Relaxed crystal structures

Ca2ScCAs (P4/mmm), relaxed in r2SCAN:
{"group": "P4/mmm", "cell": {"a": 4.857, "c": 4.471}, "sites": [["C", "1a", 0, 0, 0], ["Sc", "1b", 0, 0, 0.5], ["Ca", "2f", 0, 0.5, 0], ["As", "1d", 0.5, 0.5, 0.5]]}

ScBe3As3 (P63/mmc), relaxed in r2SCAN:
{"group": "P6_3/mmc", "cell": {"a": 3.768, "c": 18.911}, "sites": [["Sc", "2a", 0, 0, 0], ["Be", "4f", "1/3", "2/3", 0.1292], ["Be", "2d", "1/3", "2/3", 0.75], ["As", "4f", "1/3", "2/3", 0.5888], ["As", "2c", "1/3", "2/3", 0.25]]}

ScBe3As3 (R-3), relaxed in r2SCAN:
{"group": "R-3", "cell": {"a": 6.52, "c": 18.901}, "sites": [["Sc", "6c", 0, 0, 0.3338], ["As", "18f", 0.3319, 0.0016, 0.0867], ["Be", "18f", 0.3339, -0.0033, 0.2095]]}

YBe3As3 (R-3), relaxed in r2SCAN:
{"group": "R-3", "cell": {"a": 6.623, "c": 19.809}, "sites": [["Y", "6c", 0, 0, 0.3337], ["As", "18f", 0.3292, 0.0009, 0.091], ["Be", "18f", 0.3327, -0.0038, 0.2086]]}

LaBe3As3 (P-31m), relaxed in r2SCAN:
{"group": "P-31m", "cell": {"a": 6.698, "c": 6.966}, "sites": [["La", "2c", "1/3", "2/3", 0], ["As", "6k", 0.327, 0, 0.2854], ["Be", "6k", 0.3383, 0, 0.6201]]}

CaBe2AsP (P3m1), relaxed in r2SCAN:
{"group": "P3m1", "cell": {"a": 3.808, "c": 6.695}, "sites": [["Ca", "1a", 0, 0, 0], ["As", "1b", "1/3", "2/3", 0.2862], ["Be", "1b", "1/3", "2/3", 0.633], ["P", "1c", "2/3", "1/3", 0.7214], ["Be", "1c", "2/3", "1/3", 0.3882]]}

CaBe2AsP (P2/m), relaxed in r2SCAN:
{"group": "P2/m", "cell": {"a": 6.598, "b": 3.805, "c": 6.697, "beta": 90.13}, "sites": [["Ca", "1a", 0, 0, 0], ["Ca", "1e", 0.5, 0.5, 0], ["As", "2m", 0.3332, 0, 0.2823], ["P", "2n", 0.8353, 0.5, 0.2831], ["Be", "2m", 0.3248, 0, 0.628], ["Be", "2n", 0.8399, 0.5, 0.6179]]}

CaBe2AsP (Pnma), relaxed in r2SCAN:
{"group": "Pnma", "cell": {"a": 9.06, "b": 3.731, "c": 9.666}, "sites": [["Ca", "4c", 0.2469, 0.25, 0.3192], ["Be", "4c", 0.0464, 0.25, 0.6164], ["Be", "4c", 0.0854, 0.25, 0.0496], ["P", "4c", 0.4832, 0.25, 0.6623], ["As", "4c", 0.3417, 0.25, 0.0377]]}
